Relaxed surfaces of MoWO6 (P21)

Miller indices refer to the conventional cell with roughly a = 5.3 Å, b = 5.2 Å, c = 7.8 Å, beta = 91.8°. A slab's termination, or an adsorbate's site, needn't be the most stable one. Unless it was free, the lattice is the bulk crystal's, which may come from another functional.

A (102) slab (8 Mo, 48 O and 8 W atoms), relaxed in r2SCAN+U:
64
Lattice="5.1673 0 0 0 13.2826 0 0 0 26.435" pbc="T T F"
O 4.185 0.689 6.814
O 3.53 7.27 6.871
O 0.861 4.831 7.917
O 1.731 11.421 7.861
O 0.342 9.017 8.046
O 2.26 2.426 8.102
W 3.716 1.333 8.314
Mo 4.034 7.946 8.32
O 5.019 2.397 8.967
O 2.776 9.036 8.957
Mo 1.257 10.376 9.072
W 1.28 3.764 9.157
O 3.426 0.015 9.467
O 4.323 6.671 9.512
O 2.824 4.499 9.818
O 4.98 11.14 9.756
O 2.388 11.086 10.517
O 0.214 4.462 10.552
O 1.771 2.201 10.892
O 0.832 8.837 10.865
W 3.891 5.439 11.185
Mo 3.756 12.066 11.181
O 0.229 13.265 11.286
O 2.369 6.618 11.361
O 4.97 6.607 12.112
O 2.809 13.243 12.108
Mo 1.164 1.227 12.18
W 1.3 7.878 12.226
O 4.312 11.007 12.439
O 3.457 4.369 12.5
O 5.003 2.195 12.832
O 2.744 8.835 12.866
O 2.42 2.098 13.603
O 0.16 8.741 13.569
O 0.873 13.207 13.935
O 1.729 6.569 13.996
W 3.884 9.697 14.209
Mo 3.748 3.066 14.255
O 0.226 4.333 14.327
O 2.386 10.968 14.323
O 2.812 4.311 15.149
O 4.952 10.958 15.074
W 1.307 12.137 15.249
Mo 1.173 5.51 15.254
O 4.355 2.092 15.543
O 3.416 8.738 15.57
O 4.972 6.49 15.918
O 2.797 13.114 15.883
O 0.241 13.077 16.617
O 2.396 6.436 16.679
O 1.739 10.904 16.923
O 0.843 4.278 16.968
W 3.863 0.529 17.278
Mo 3.84 7.199 17.363
O 2.435 1.896 17.468
O 0.192 8.539 17.478
W 1.133 2.96 18.121
Mo 1.45 9.63 18.115
O 4.844 1.868 18.333
O 2.926 8.559 18.389
O 3.445 12.745 18.518
O 4.315 6.155 18.574
O 1.601 3.604 19.621
O 0.946 10.305 19.564

A (10-2) slab (8 Mo, 48 O and 8 W atoms), relaxed in r2SCAN+U:
64
Lattice="5.1673 0 0 0 12.9162 0 0 0 27.2148" pbc="T T F"
O 1.304 6.021 6.976
O 1.273 12.539 7.025
O 3.408 1.981 8.1
O 4.363 8.479 8.073
W 1.296 5.349 8.535
Mo 1.283 11.823 8.54
O 0.165 3.92 8.597
O 2.408 10.379 8.552
O 2.936 4.666 8.909
O 4.82 11.157 8.889
W 3.836 2.959 9.407
Mo 3.877 9.423 9.357
O 0.869 6.606 9.714
O 1.727 0.112 9.759
O 4.985 1.88 10.334
O 2.818 8.331 10.287
O 0.249 9.112 10.534
O 2.372 2.602 10.568
O 4.335 4.418 11.229
O 3.432 10.868 11.21
Mo 1.178 7.833 11.449
W 1.325 1.315 11.479
O 2.426 6.258 11.891
O 0.167 12.738 11.929
O 2.771 0.45 12.203
O 5.004 6.947 12.167
Mo 3.755 5.301 12.59
W 3.891 11.786 12.6
O 0.889 2.322 12.84
O 1.725 8.782 12.792
O 2.811 4.071 13.472
O 4.968 10.563 13.476
O 0.227 4.844 13.743
O 2.385 11.269 13.739
O 4.309 0.133 14.423
O 3.473 6.594 14.375
Mo 1.172 3.615 14.625
W 1.307 10.046 14.615
O 2.42 1.969 15.048
O 0.187 8.466 15.012
O 5.01 2.657 15.324
O 2.751 9.094 15.285
W 3.909 7.601 15.736
Mo 3.761 1.082 15.766
O 1.752 4.497 15.986
O 0.849 10.964 16.005
O 4.955 6.313 16.647
O 2.832 12.719 16.681
O 0.235 0.584 16.928
O 2.402 7.035 16.881
O 3.452 2.31 17.501
O 4.31 8.803 17.456
W 1.252 5.957 17.808
Mo 1.293 12.409 17.858
O 0.352 4.25 18.306
O 2.236 10.674 18.325
O 2.749 4.996 18.618
W 3.879 3.567 18.68
Mo 3.866 10.009 18.674
O 4.992 11.452 18.663
O 1.78 0.437 19.142
O 0.825 6.935 19.115
O 3.888 2.895 20.239
O 3.856 9.293 20.189
